Relaxed surfaces of TaTe4 (P4/ncc)

Miller indices refer to the conventional cell with roughly a = 9.3 Å, c = 20.9 Å. A slab's termination, or an adsorbate's site, needn't be the most stable one. Unless it was free, the lattice is the bulk crystal's, which may come from another functional.

A (110) slab with H added as an adsorbate (HTa24Te96), relaxed in RPBE with the first 72 atoms held:
121
Lattice="13.4447 0 0 0 21.1707 0 0 0 26.0054" pbc="T T F"
Te 0.553 0.058 6.153
Te 12.63 3.52 6.197
Te 7.537 7.065 6.197
Te 6.169 10.528 6.153
Te 12.891 10.643 6.153
Te 0.815 14.105 6.197
Te 5.907 17.651 6.197
Te 7.276 21.113 6.153
Te 5.894 3.505 6.608
Te 0.829 7.08 6.608
Te 7.551 14.091 6.608
Te 12.616 17.665 6.608
Te 1.888 3.473 7.106
Te 4.834 7.112 7.106
Te 11.556 14.058 7.106
Te 8.611 17.697 7.106
Te 11.277 0.056 7.365
Te 8.89 10.529 7.365
Te 2.168 10.641 7.365
Te 4.555 21.115 7.365
Te 8.902 3.496 7.739
Te 11.265 7.089 7.739
Te 4.542 14.081 7.739
Te 2.18 17.675 7.739
Ta 13.395 1.778 8.43
Ta 6.772 8.807 8.43
Ta 0.05 12.364 8.43
Ta 6.673 19.392 8.43
Ta 6.764 1.42 8.489
Ta 13.363 5.005 8.496
Ta 6.804 5.58 8.496
Ta 13.403 9.166 8.489
Ta 6.68 12.005 8.489
Ta 0.081 15.591 8.496
Ta 6.641 16.165 8.496
Ta 0.042 19.751 8.489
Te 4.539 3.541 8.983
Te 2.183 7.045 8.983
Te 8.905 14.126 8.983
Te 11.262 17.63 8.983
Te 2.215 0.148 9.364
Te 4.507 10.437 9.364
Te 11.229 10.734 9.364
Te 8.938 21.022 9.364
Te 11.265 3.434 9.557
Te 8.902 7.151 9.557
Te 2.18 14.019 9.557
Te 4.542 17.737 9.557
Te 7.609 3.491 10.448
Te 12.558 7.095 10.448
Te 5.835 14.076 10.448
Te 0.887 17.68 10.448
Te 0.983 3.479 10.61
Te 5.739 7.106 10.61
Te 12.461 14.064 10.61
Te 7.706 17.692 10.61
Te 12.451 0.044 10.659
Te 7.716 10.541 10.659
Te 0.993 10.63 10.659
Te 5.729 21.126 10.659
Te 7.716 0.044 12.847
Te 12.451 10.541 12.847
Te 5.729 10.63 12.847
Te 0.993 21.126 12.847
Te 5.739 3.479 12.895
Te 0.983 7.106 12.895
Te 7.706 14.064 12.895
Te 12.461 17.692 12.895
Te 12.558 3.491 13.058
Te 7.609 7.095 13.058
Te 0.887 14.076 13.058
Te 5.835 17.68 13.058
Te 11.26 7.149 13.945
Te 4.554 14.018 13.947
Te 8.902 3.435 13.953
Te 2.172 17.732 13.952
Te 4.504 0.148 14.141
Te 8.946 10.744 14.105
Te 11.226 21.024 14.142
Te 2.21 10.455 14.16
Te 2.186 3.537 14.506
Te 4.526 7.046 14.49
Te 11.266 14.138 14.528
Te 8.907 17.631 14.514
Ta 13.402 1.422 15.016
Ta 6.805 4.999 15.007
Ta 13.357 5.581 15.006
Ta 6.767 9.161 15.014
Ta 0.033 12.033 15.027
Ta 6.642 15.592 15.01
Ta 0.071 16.173 15.019
Ta 6.679 19.751 15.017
Ta 6.77 1.777 15.077
Ta 13.389 8.835 15.07
Ta 6.681 12.363 15.082
Ta 0.047 19.394 15.078
Te 11.265 3.496 15.775
Te 8.903 7.094 15.776
Te 2.176 14.133 15.784
Te 4.541 17.674 15.77
Te 8.887 0.055 16.144
Te 11.193 10.565 16.054
Te 2.167 21.117 16.142
Te 4.575 10.64 16.152
Te 1.914 7.101 16.339
Te 4.833 3.473 16.397
Te 8.608 14.06 16.409
Te 11.551 17.708 16.406
H 1.183 11.807 16.643
Te 0.838 3.508 16.888
Te 5.885 7.078 16.875
Te 12.584 14.105 16.925
Te 7.559 17.668 16.893
Te 7.533 3.521 17.314
Te 12.618 7.058 17.317
Te 7.306 10.632 17.349
Te 5.915 14.106 17.318
Te 0.808 17.659 17.32
Te 6.166 0.055 17.356
Te 12.889 21.12 17.355
Te 0.524 10.304 17.469

A (110) slab with Te4 beyond the crystal's formula (Ta24Te100), relaxed in r2SCAN+rVV10:
124
Lattice="13.1124 0 0 0 20.6611 0 0 0 30.4875" pbc="T T F"
Te 12.659 6.415 7.632
Te 0.715 3.986 7.652
Te 0.537 13.744 9.747
Te 7.211 0.041 9.807
Te 5.917 3.414 9.837
Te 12.473 10.329 9.788
Te 5.978 10.356 9.805
Te 7.236 13.745 9.817
Te 12.337 17.156 9.758
Te 0.622 20.594 9.777
Te 7.275 6.875 10.035
Te 1.063 6.958 10.014
Te 12.281 3.49 10.063
Te 5.685 17.223 10.205
Te 1.872 17.138 10.684
Te 4.467 0.066 10.946
Te 8.641 3.377 10.871
Te 2.079 10.418 10.93
Te 8.709 10.401 10.93
Te 4.493 13.706 10.885
Te 10.997 20.581 10.942
Te 4.677 6.885 11.03
Te 10.928 13.745 10.976
Te 10.956 6.988 11.081
Te 8.676 17.202 11.21
Te 2.135 3.427 11.253
Ta 0.036 1.447 12.029
Ta 6.582 12.046 12.043
Ta 13.084 12.111 11.996
Ta 13.049 15.429 11.964
Ta 13.066 18.781 11.973
Ta 6.589 1.726 12.057
Ta 6.617 4.908 12.086
Ta 0 5.419 12.091
Ta 13.092 8.779 12.053
Ta 6.622 8.863 12.067
Ta 6.613 15.203 12.09
Ta 6.622 19.235 12.082
Te 4.439 17.207 12.627
Te 11.045 3.4 12.806
Te 2.151 13.797 12.848
Te 4.384 10.371 12.915
Te 10.937 10.416 12.949
Te 2.173 20.502 12.927
Te 8.802 0.083 12.974
Te 8.729 6.901 12.957
Te 2.141 7.021 12.952
Te 8.77 13.689 13.048
Te 10.96 17.157 13.01
Te 4.433 3.405 13.077
Te 0.914 3.447 14.043
Te 5.725 6.905 14.068
Te 0.965 17.149 14.075
Te 7.466 17.225 14.066
Te 5.573 0.043 14.206
Te 12.053 6.978 14.197
Te 0.972 10.396 14.154
Te 7.57 10.39 14.233
Te 5.535 13.713 14.194
Te 12.169 13.762 14.16
Te 12.142 20.589 14.16
Te 7.606 3.386 14.253
Te 5.506 17.275 16.235
Te 0.97 0.072 16.327
Te 0.944 6.899 16.327
Te 7.578 6.948 16.293
Te 5.542 10.272 16.254
Te 12.141 10.265 16.334
Te 1.059 13.683 16.29
Te 7.54 20.618 16.282
Te 5.647 3.436 16.422
Te 12.148 3.512 16.413
Te 7.387 13.756 16.42
Te 12.198 17.214 16.445
Te 4.342 6.972 17.44
Te 8.679 17.256 17.411
Te 2.152 3.504 17.478
Te 2.176 10.245 17.538
Te 10.972 13.64 17.536
Te 4.384 13.76 17.53
Te 4.31 20.578 17.514
Te 10.939 0.159 17.561
Te 10.962 6.864 17.64
Te 8.728 10.29 17.572
Te 2.068 17.261 17.682
Te 8.673 3.454 17.86
Ta 6.491 1.426 18.406
Ta 6.5 5.458 18.398
Ta 6.53 8.615 18.445
Ta 6.49 11.798 18.42
Ta 0.02 11.882 18.434
Ta 0 15.242 18.396
Ta 6.495 15.753 18.401
Ta 6.523 18.935 18.43
Ta 0.047 1.88 18.515
Ta 0.063 5.232 18.523
Ta 0.029 8.55 18.492
Ta 13.076 19.214 18.459
Te 10.978 17.234 19.235
Te 4.437 3.459 19.278
Te 2.157 13.673 19.406
Te 2.115 0.08 19.546
Te 2.184 6.917 19.511
Te 8.435 13.776 19.457
Te 8.645 20.595 19.541
Te 8.62 6.955 19.602
Te 11.033 10.243 19.557
Te 4.404 10.26 19.558
Te 4.472 17.284 19.616
Te 11.24 3.523 19.803
Te 7.427 3.438 20.282
Te 0.831 17.171 20.424
Te 12.049 13.703 20.473
Te 5.837 13.786 20.452
Te 12.491 0.067 20.711
Te 0.776 3.505 20.729
Te 5.876 6.916 20.67
Te 12.575 6.917 20.741
Te 0.639 10.332 20.699
Te 7.135 10.305 20.683
Te 7.195 17.247 20.651
Te 5.902 20.62 20.68
Te 12.397 16.675 22.835
Te 0.453 14.246 22.856

A (110) slab with TaTe2 beyond the crystal's formula (Ta24Te94), relaxed in r2SCAN+rVV10:
118
Lattice="13.1124 0 0 0 20.6611 0 0 0 25.8031" pbc="T T F"
Te 7.142 0.036 7.417
Te 0.806 6.953 7.401
Te 5.956 10.398 7.424
Te 12.559 10.475 7.405
Te 0.597 20.538 7.395
Te 5.735 3.436 7.461
Te 7.32 13.777 7.493
Te 12.309 17.067 7.502
Te 12.285 3.42 7.82
Te 7.401 6.912 7.848
Te 5.689 17.229 7.91
Te 8.427 3.397 8.338
Te 11.257 6.993 8.282
Te 4.596 13.73 8.395
Te 1.867 17.153 8.422
Te 10.986 20.566 8.545
Te 4.421 0.039 8.581
Te 2.152 10.372 8.618
Te 8.668 10.397 8.588
Te 2.152 3.411 8.873
Te 4.439 6.923 8.875
Te 11.072 13.754 8.894
Te 8.677 17.232 8.954
Ta 0.059 8.639 9.622
Ta 0.049 1.367 9.682
Ta 6.517 1.734 9.667
Ta 6.478 4.892 9.736
Ta 0.088 5.471 9.677
Ta 6.493 8.939 9.723
Ta 6.576 12.073 9.69
Ta 13.07 18.891 9.671
Ta 6.597 19.267 9.74
Ta 13.047 11.738 9.795
Ta 6.613 15.208 9.773
Ta 12.99 15.764 9.855
Te 1.851 13.777 9.975
Te 10.972 3.459 10.202
Te 8.684 6.889 10.244
Te 4.395 17.19 10.307
Te 8.775 0.131 10.576
Te 10.889 10.173 10.609
Te 4.335 10.469 10.624
Te 2.202 20.504 10.582
Te 2.197 6.994 10.71
Te 4.371 3.359 10.761
Te 8.764 13.689 10.783
Te 10.89 17.342 10.843
Te 0.882 3.411 11.617
Te 5.66 6.921 11.729
Te 7.412 17.252 11.728
Te 7.6 3.399 11.824
Te 12.087 6.945 11.772
Te 12.235 13.728 11.803
Te 5.554 0.05 11.878
Te 0.998 10.288 11.878
Te 7.548 10.37 11.868
Te 5.532 13.719 11.874
Te 0.992 17.262 11.898
Te 12.119 20.627 11.852
Te 12.12 3.399 13.905
Te 7.581 6.942 13.929
Te 5.565 10.291 13.935
Te 12.114 10.373 13.925
Te 7.558 20.611 13.925
Te 0.993 0.035 13.951
Te 0.878 6.933 14
Te 1.025 13.716 14.031
Te 5.512 17.262 13.979
Te 5.7 3.409 14.075
Te 7.452 13.74 14.074
Te 12.23 17.25 14.186
Te 2.222 3.319 14.96
Te 4.348 6.972 15.02
Te 8.741 17.302 15.043
Te 10.915 13.667 15.094
Te 10.91 0.157 15.221
Te 8.777 10.192 15.179
Te 2.223 10.488 15.194
Te 4.337 20.53 15.228
Te 8.717 3.471 15.496
Te 4.428 13.772 15.559
Te 2.14 17.202 15.601
Te 11.262 6.884 15.828
Ta 0.123 4.897 15.948
Ta 6.5 5.453 16.03
Ta 0.065 8.923 16.008
Ta 6.516 1.394 16.064
Ta 0.043 1.77 16.132
Ta 6.536 8.588 16.113
Ta 6.619 11.722 16.08
Ta 13.025 15.19 16.126
Ta 6.635 15.769 16.067
Ta 6.595 18.927 16.136
Ta 13.063 19.295 16.121
Ta 13.054 12.022 16.181
Te 4.436 3.429 16.849
Te 2.04 6.907 16.909
Te 8.674 13.738 16.928
Te 10.961 17.25 16.931
Te 4.444 10.264 17.215
Te 10.96 10.289 17.185
Te 8.691 20.622 17.222
Te 2.126 0.095 17.258
Te 11.245 3.508 17.382
Te 8.517 6.931 17.409
Te 1.856 13.668 17.521
Te 4.686 17.264 17.466
Te 7.423 3.432 17.893
Te 5.711 13.749 17.955
Te 0.827 17.241 17.984
Te 0.804 3.594 18.301
Te 5.792 6.884 18.31
Te 7.377 17.225 18.342
Te 12.515 0.123 18.408
Te 0.553 10.187 18.398
Te 7.156 10.263 18.379
Te 12.306 13.709 18.402
Te 5.971 20.625 18.386

A (110) slab with Te2 beyond the crystal's formula (Ta24Te98), relaxed in r2SCAN+rVV10:
122
Lattice="13.1124 0 0 0 20.6611 0 0 0 30.2603" pbc="T T F"
Te 11.802 13.776 7.946
Te 7.129 0.042 9.645
Te 12.555 10.411 9.621
Te 5.74 3.441 9.694
Te 0.801 6.969 9.686
Te 5.939 10.409 9.677
Te 0.857 13.797 9.656
Te 7.294 13.776 9.735
Te 12.336 17.166 9.682
Te 0.614 20.587 9.685
Te 12.264 3.456 10.121
Te 7.418 6.915 10.082
Te 5.69 17.217 10.15
Te 8.427 3.398 10.585
Te 11.272 7.029 10.616
Te 1.885 17.199 10.618
Te 4.559 13.737 10.732
Te 4.413 0.045 10.832
Te 2.157 10.427 10.815
Te 8.667 10.415 10.804
Te 10.837 13.762 10.817
Te 11 20.583 10.838
Te 2.153 3.429 11.15
Te 4.438 6.935 11.082
Te 8.668 17.213 11.133
Ta 13.099 12.115 11.822
Ta 13.043 15.45 11.847
Ta 6.516 1.737 11.902
Ta 0.072 8.805 11.871
Ta 6.576 12.075 11.948
Ta 13.068 18.796 11.903
Ta 0.047 1.416 11.965
Ta 6.477 4.897 11.968
Ta 0.105 5.478 11.974
Ta 6.503 8.933 11.953
Ta 6.618 15.195 12.03
Ta 6.6 19.271 11.963
Te 10.938 3.481 12.51
Te 8.668 6.899 12.509
Te 4.407 17.205 12.557
Te 2.146 13.808 12.677
Te 8.772 0.137 12.824
Te 10.971 10.36 12.762
Te 2.184 20.496 12.846
Te 2.205 7.064 12.929
Te 4.336 10.465 12.857
Te 10.964 17.163 12.921
Te 4.385 3.367 13.011
Te 8.745 13.693 13.031
Te 0.891 3.451 13.927
Te 12.107 13.735 13.94
Te 7.451 17.262 13.927
Te 5.659 6.925 13.961
Te 12.133 7.017 14.016
Te 0.969 10.455 14.031
Te 0.975 17.129 14.011
Te 5.558 0.048 14.1
Te 7.573 3.404 14.065
Te 7.552 10.369 14.095
Te 12.116 20.593 14.076
Te 5.522 13.725 14.156
Te 7.59 6.936 16.104
Te 0.997 0.068 16.185
Te 12.137 3.533 16.249
Te 12.143 10.207 16.229
Te 5.56 10.292 16.165
Te 0.98 13.644 16.244
Te 5.54 17.257 16.195
Te 7.554 20.613 16.161
Te 5.661 3.399 16.333
Te 1.006 6.926 16.32
Te 7.453 13.736 16.299
Te 12.221 17.21 16.333
Te 4.367 6.968 17.229
Te 8.727 17.294 17.25
Te 2.148 3.498 17.339
Te 10.908 13.597 17.331
Te 10.928 0.165 17.414
Te 8.777 10.196 17.404
Te 4.341 20.524 17.437
Te 2.142 10.301 17.499
Te 10.966 6.853 17.583
Te 8.706 3.456 17.703
Te 4.444 13.762 17.752
Te 2.175 17.18 17.75
Ta 6.494 5.466 18.231
Ta 6.512 1.39 18.297
Ta 6.537 8.586 18.312
Ta 6.609 11.728 18.307
Ta 13.007 15.183 18.286
Ta 6.635 15.764 18.292
Ta 13.065 19.245 18.295
Ta 0.044 1.865 18.357
Ta 0.069 5.211 18.413
Ta 0.013 8.546 18.439
Ta 13.04 11.856 18.389
Ta 6.597 18.924 18.358
Te 4.445 3.448 19.127
Te 10.959 17.232 19.11
Te 8.675 13.727 19.179
Te 2.113 0.078 19.423
Te 2.275 6.899 19.443
Te 10.956 10.234 19.445
Te 8.699 20.616 19.429
Te 8.554 6.925 19.528
Te 4.445 10.246 19.457
Te 11.228 3.462 19.642
Te 1.84 13.632 19.644
Te 4.685 17.263 19.675
Te 7.423 3.444 20.11
Te 0.849 17.205 20.139
Te 5.694 13.746 20.179
Te 5.818 6.885 20.525
Te 12.498 0.074 20.576
Te 0.776 3.495 20.578
Te 12.255 6.864 20.604
Te 0.557 10.25 20.639
Te 7.173 10.253 20.584
Te 12.312 13.692 20.574
Te 7.373 17.22 20.566
Te 5.983 20.619 20.615
Te 1.311 6.885 22.315

A (110) slab with Ta beyond the crystal's formula (Ta24Te92), relaxed in r2SCAN+rVV10:
116
Lattice="13.1124 0 0 0 20.6611 0 0 0 25.8031" pbc="T T F"
Te 7.137 0.104 7.387
Te 0.756 6.942 7.427
Te 5.988 10.209 7.41
Te 12.544 10.452 7.41
Te 7.312 13.719 7.427
Te 0.58 20.557 7.387
Te 5.737 3.582 7.489
Te 12.293 17.079 7.489
Te 12.257 3.423 7.858
Te 5.701 17.238 7.858
Te 11.164 6.983 8.324
Te 4.607 13.678 8.324
Te 8.417 3.507 8.393
Te 1.861 17.154 8.393
Te 4.427 0.083 8.544
Te 10.984 20.578 8.544
Te 8.676 10.308 8.621
Te 2.12 10.353 8.621
Te 2.126 3.422 8.908
Te 4.524 6.913 8.862
Te 11.08 13.748 8.862
Te 8.683 17.239 8.908
Ta 0.03 8.627 9.635
Ta 6.586 12.034 9.635
Ta 0.043 1.366 9.696
Ta 6.515 1.767 9.657
Ta 0.062 5.477 9.7
Ta 6.618 15.184 9.7
Ta 13.071 18.894 9.657
Ta 6.599 19.295 9.696
Ta 6.428 4.891 9.836
Ta 6.462 8.934 9.796
Ta 13.018 11.727 9.796
Ta 12.984 15.77 9.836
Te 8.384 6.895 9.935
Te 1.827 13.766 9.935
Te 10.949 3.476 10.245
Te 4.393 17.185 10.245
Te 8.765 0.153 10.563
Te 10.87 10.159 10.64
Te 4.314 10.502 10.64
Te 2.209 20.508 10.563
Te 2.208 6.989 10.717
Te 8.764 13.672 10.717
Te 4.336 3.314 10.821
Te 10.892 17.347 10.821
Te 0.858 3.411 11.643
Te 7.414 17.25 11.643
Te 5.652 6.926 11.814
Te 12.092 6.949 11.805
Te 5.535 13.712 11.805
Te 12.209 13.735 11.814
Te 5.561 0.045 11.857
Te 7.567 3.398 11.869
Te 0.989 10.287 11.875
Te 7.545 10.374 11.875
Te 1.011 17.263 11.869
Te 12.117 20.616 11.857
Te 0.995 0.045 13.946
Te 12.102 3.398 13.934
Te 5.567 10.287 13.928
Te 12.123 10.374 13.928
Te 5.545 17.263 13.934
Te 7.551 20.616 13.946
Te 0.904 6.926 13.99
Te 7.577 6.949 13.998
Te 1.021 13.712 13.998
Te 7.46 13.735 13.99
Te 5.699 3.411 14.16
Te 12.255 17.25 14.16
Te 2.22 3.314 14.982
Te 8.777 17.347 14.982
Te 4.348 6.989 15.086
Te 10.904 13.672 15.086
Te 10.903 0.153 15.24
Te 8.798 10.159 15.163
Te 2.242 10.502 15.163
Te 4.347 20.508 15.24
Te 8.72 3.476 15.558
Te 2.163 17.185 15.558
Te 11.285 6.895 15.868
Te 4.729 13.766 15.868
Ta 0.128 4.891 15.967
Ta 0.094 8.934 16.008
Ta 6.651 11.727 16.008
Ta 6.684 15.77 15.967
Ta 6.513 1.366 16.108
Ta 0.041 1.767 16.146
Ta 6.495 5.477 16.104
Ta 13.051 15.184 16.104
Ta 6.597 18.894 16.146
Ta 13.069 19.295 16.108
Ta 6.526 8.627 16.168
Ta 13.082 12.034 16.168
Te 4.43 3.422 16.895
Te 2.032 6.913 16.942
Te 8.588 13.748 16.942
Te 10.986 17.239 16.895
Te 10.992 10.308 17.182
Te 4.436 10.353 17.182
Te 2.129 0.083 17.259
Te 8.685 20.578 17.259
Te 11.252 3.507 17.41
Te 4.695 17.154 17.41
Te 8.505 6.983 17.479
Te 1.949 13.678 17.479
Te 7.411 3.423 17.945
Te 0.855 17.238 17.945
Te 0.82 3.582 18.314
Te 7.376 17.079 18.314
Te 12.532 0.104 18.416
Te 5.8 6.942 18.376
Te 0.568 10.209 18.393
Te 7.124 10.452 18.393
Te 12.357 13.719 18.376
Te 5.976 20.557 18.416

A (110) slab with Te18 beyond the crystal's formula (Ta24Te114), relaxed in r2SCAN+rVV10:
138
Lattice="13.1124 0 0 0 20.6611 0 0 0 33.0241" pbc="T T F"
Te 0.844 5.168 7.503
Te 6.939 3.867 8.83
Te 5.967 6.377 8.756
Te 12.558 14.298 8.777
Te 7.128 16.722 8.779
Te 6.119 14.226 8.855
Te 0.454 16.793 8.867
Te 1.019 2.88 9.03
Te 12.307 6.682 9.011
Te 5.954 10.44 10.932
Te 7.168 0.097 10.951
Te 12.505 10.259 10.959
Te 0.643 20.557 10.958
Te 1.07 6.916 11.116
Te 5.395 3.413 11.16
Te 7.376 6.859 11.227
Te 7.695 13.756 11.161
Te 11.984 17.255 11.172
Te 12.329 3.438 11.261
Te 0.83 13.818 11.267
Te 5.726 17.191 11.258
Te 4.402 0.05 12.17
Te 8.696 3.381 12.198
Te 10.962 6.959 12.247
Te 2.146 10.294 12.153
Te 8.709 10.382 12.153
Te 4.397 13.708 12.233
Te 2.16 17.298 12.227
Te 10.938 20.608 12.191
Te 4.543 6.934 12.42
Te 11.11 13.748 12.444
Te 2.053 3.417 12.486
Te 8.573 17.258 12.451
Ta 0.029 1.381 13.225
Ta 6.549 1.743 13.235
Ta 6.545 4.876 13.247
Ta 0.016 8.607 13.237
Ta 6.525 8.953 13.218
Ta 13.092 11.729 13.248
Ta 6.564 12.067 13.233
Ta 6.578 19.271 13.233
Ta 0.016 5.476 13.266
Ta 6.558 15.208 13.26
Ta 0.003 15.801 13.276
Ta 13.109 18.93 13.256
Te 11.069 3.428 14
Te 8.552 6.928 14.048
Te 2.036 13.745 14.065
Te 4.513 17.261 14.054
Te 8.756 0.08 14.193
Te 2.205 6.967 14.249
Te 10.909 10.258 14.183
Te 4.355 10.408 14.178
Te 2.207 20.585 14.196
Te 4.388 3.391 14.299
Te 8.742 13.714 14.265
Te 10.929 17.283 14.283
Te 0.787 3.44 15.255
Te 5.799 6.903 15.295
Te 12.328 13.768 15.296
Te 7.335 17.228 15.288
Te 5.592 0.067 15.427
Te 7.602 3.399 15.384
Te 12.088 6.953 15.397
Te 0.975 10.27 15.439
Te 7.525 10.399 15.426
Te 5.501 13.721 15.38
Te 1.044 17.279 15.402
Te 12.141 20.606 15.438
Te 0.971 0.055 17.586
Te 12.068 3.382 17.622
Te 7.612 6.94 17.644
Te 5.587 10.262 17.598
Te 12.137 10.391 17.585
Te 1.025 13.708 17.627
Te 5.51 17.262 17.64
Te 7.521 20.594 17.597
Te 5.778 3.433 17.736
Te 0.785 6.893 17.728
Te 7.313 13.758 17.729
Te 12.325 17.221 17.769
Te 2.184 3.378 18.741
Te 8.725 17.27 18.725
Te 10.906 0.076 18.828
Te 4.37 6.947 18.759
Te 8.757 10.253 18.846
Te 2.204 10.403 18.841
Te 10.908 13.694 18.775
Te 4.356 20.581 18.831
Te 8.599 3.4 18.97
Te 11.077 6.916 18.959
Te 4.56 13.733 18.976
Te 2.043 17.233 19.024
Ta 13.11 4.86 19.748
Ta 6.535 1.39 19.791
Ta 0.004 1.731 19.768
Ta 6.554 5.453 19.764
Ta 6.549 8.594 19.791
Ta 0.021 8.932 19.776
Ta 6.587 11.708 19.806
Ta 13.097 12.054 19.788
Ta 13.096 15.185 19.758
Ta 6.567 15.785 19.777
Ta 6.563 18.918 19.789
Ta 13.084 19.28 19.799
Te 11.059 17.244 20.538
Te 4.539 3.403 20.573
Te 2.003 6.914 20.58
Te 8.57 13.727 20.604
Te 2.174 0.053 20.833
Te 10.952 3.363 20.797
Te 8.716 6.954 20.791
Te 2.15 13.702 20.777
Te 4.417 17.28 20.826
Te 4.403 10.279 20.871
Te 10.966 10.367 20.871
Te 8.711 20.611 20.854
Te 7.387 3.47 21.766
Te 12.282 6.843 21.757
Te 5.736 13.802 21.797
Te 0.783 17.223 21.763
Te 1.128 3.406 21.852
Te 5.417 6.905 21.863
Te 12.042 13.745 21.908
Te 7.717 17.248 21.864
Te 12.469 0.104 22.066
Te 7.158 10.221 22.092
Te 0.607 10.402 22.065
Te 5.945 20.564 22.073
Te 0.805 13.979 24.013
Te 12.093 17.781 23.994
Te 5.984 3.939 24.245
Te 12.659 3.868 24.157
Te 0.554 6.364 24.247
Te 6.993 6.435 24.169
Te 6.174 16.794 24.194
Te 7.145 14.285 24.268
Te 12.268 15.493 25.521

A (110) slab with Ta2 beyond the crystal's formula (Ta24Te88), relaxed in r2SCAN+rVV10:
112
Lattice="13.1124 0 0 0 20.6611 0 0 0 25.8031" pbc="T T F"
Te 0.566 0.062 7.384
Te 5.789 3.521 7.447
Te 0.768 6.81 7.447
Te 5.99 10.268 7.384
Te 12.547 10.393 7.384
Te 7.324 13.851 7.447
Te 12.345 17.14 7.447
Te 7.122 20.599 7.384
Te 8.5 3.435 8.347
Te 11.169 6.895 8.347
Te 4.613 13.766 8.347
Te 1.944 17.226 8.347
Te 4.431 0.017 8.595
Te 2.125 10.314 8.595
Te 8.681 10.347 8.595
Te 10.987 20.644 8.595
Te 1.997 3.43 8.847
Te 4.56 6.9 8.847
Te 11.116 13.761 8.847
Te 8.553 17.231 8.847
Ta 6.528 1.733 9.617
Ta 0.029 8.597 9.617
Ta 6.585 12.064 9.617
Ta 13.084 18.928 9.617
Ta 0.084 1.369 9.754
Ta 6.475 4.853 9.772
Ta 0.081 5.477 9.772
Ta 6.473 8.962 9.754
Ta 13.029 11.699 9.754
Ta 6.637 15.184 9.772
Ta 13.032 15.808 9.772
Ta 6.64 19.292 9.754
Te 11.277 3.436 9.886
Te 8.392 6.894 9.886
Te 1.835 13.767 9.886
Te 4.721 17.225 9.886
Te 8.791 0.183 10.615
Te 10.877 10.148 10.615
Te 4.321 10.513 10.615
Te 2.235 20.478 10.615
Te 4.331 3.312 10.748
Te 2.225 7.018 10.748
Te 8.781 13.643 10.748
Te 10.888 17.349 10.748
Te 0.89 3.413 11.733
Te 5.667 6.918 11.733
Te 12.223 13.743 11.733
Te 7.446 17.248 11.733
Te 7.553 3.38 11.825
Te 12.116 6.951 11.825
Te 5.56 13.71 11.825
Te 0.996 17.282 11.825
Te 5.573 0.049 11.859
Te 0.984 10.282 11.859
Te 7.54 10.379 11.859
Te 12.129 20.612 11.859
Te 0.984 0.049 13.944
Te 5.573 10.282 13.944
Te 12.129 10.379 13.944
Te 7.54 20.612 13.944
Te 12.116 3.38 13.978
Te 7.553 6.951 13.978
Te 0.996 13.71 13.978
Te 5.56 17.282 13.978
Te 5.667 3.413 14.07
Te 0.89 6.918 14.07
Te 7.446 13.743 14.07
Te 12.223 17.248 14.07
Te 2.225 3.312 15.055
Te 4.331 7.018 15.055
Te 10.888 13.643 15.055
Te 8.781 17.349 15.055
Te 10.877 0.183 15.188
Te 8.791 10.148 15.188
Te 2.235 10.513 15.188
Te 4.321 20.478 15.188
Te 8.392 3.436 15.917
Te 11.277 6.894 15.917
Te 4.721 13.767 15.917
Te 1.835 17.225 15.917
Ta 6.473 1.369 16.049
Ta 0.081 4.853 16.031
Ta 6.475 5.477 16.031
Ta 0.084 8.962 16.049
Ta 6.64 11.699 16.049
Ta 13.032 15.184 16.031
Ta 6.637 15.808 16.031
Ta 13.029 19.292 16.049
Ta 0.029 1.733 16.186
Ta 6.528 8.597 16.186
Ta 13.084 12.064 16.186
Ta 6.585 18.928 16.186
Te 4.56 3.43 16.956
Te 1.997 6.9 16.956
Te 8.553 13.761 16.956
Te 11.116 17.231 16.956
Te 2.125 0.017 17.208
Te 4.431 10.314 17.208
Te 10.987 10.347 17.208
Te 8.681 20.644 17.208
Te 11.169 3.435 17.456
Te 8.5 6.895 17.456
Te 1.944 13.766 17.456
Te 4.613 17.226 17.456
Te 5.99 0.062 18.419
Te 0.768 3.521 18.356
Te 5.789 6.81 18.356
Te 0.566 10.268 18.419
Te 7.122 10.393 18.419
Te 12.345 13.851 18.356
Te 7.324 17.14 18.356
Te 12.547 20.599 18.419
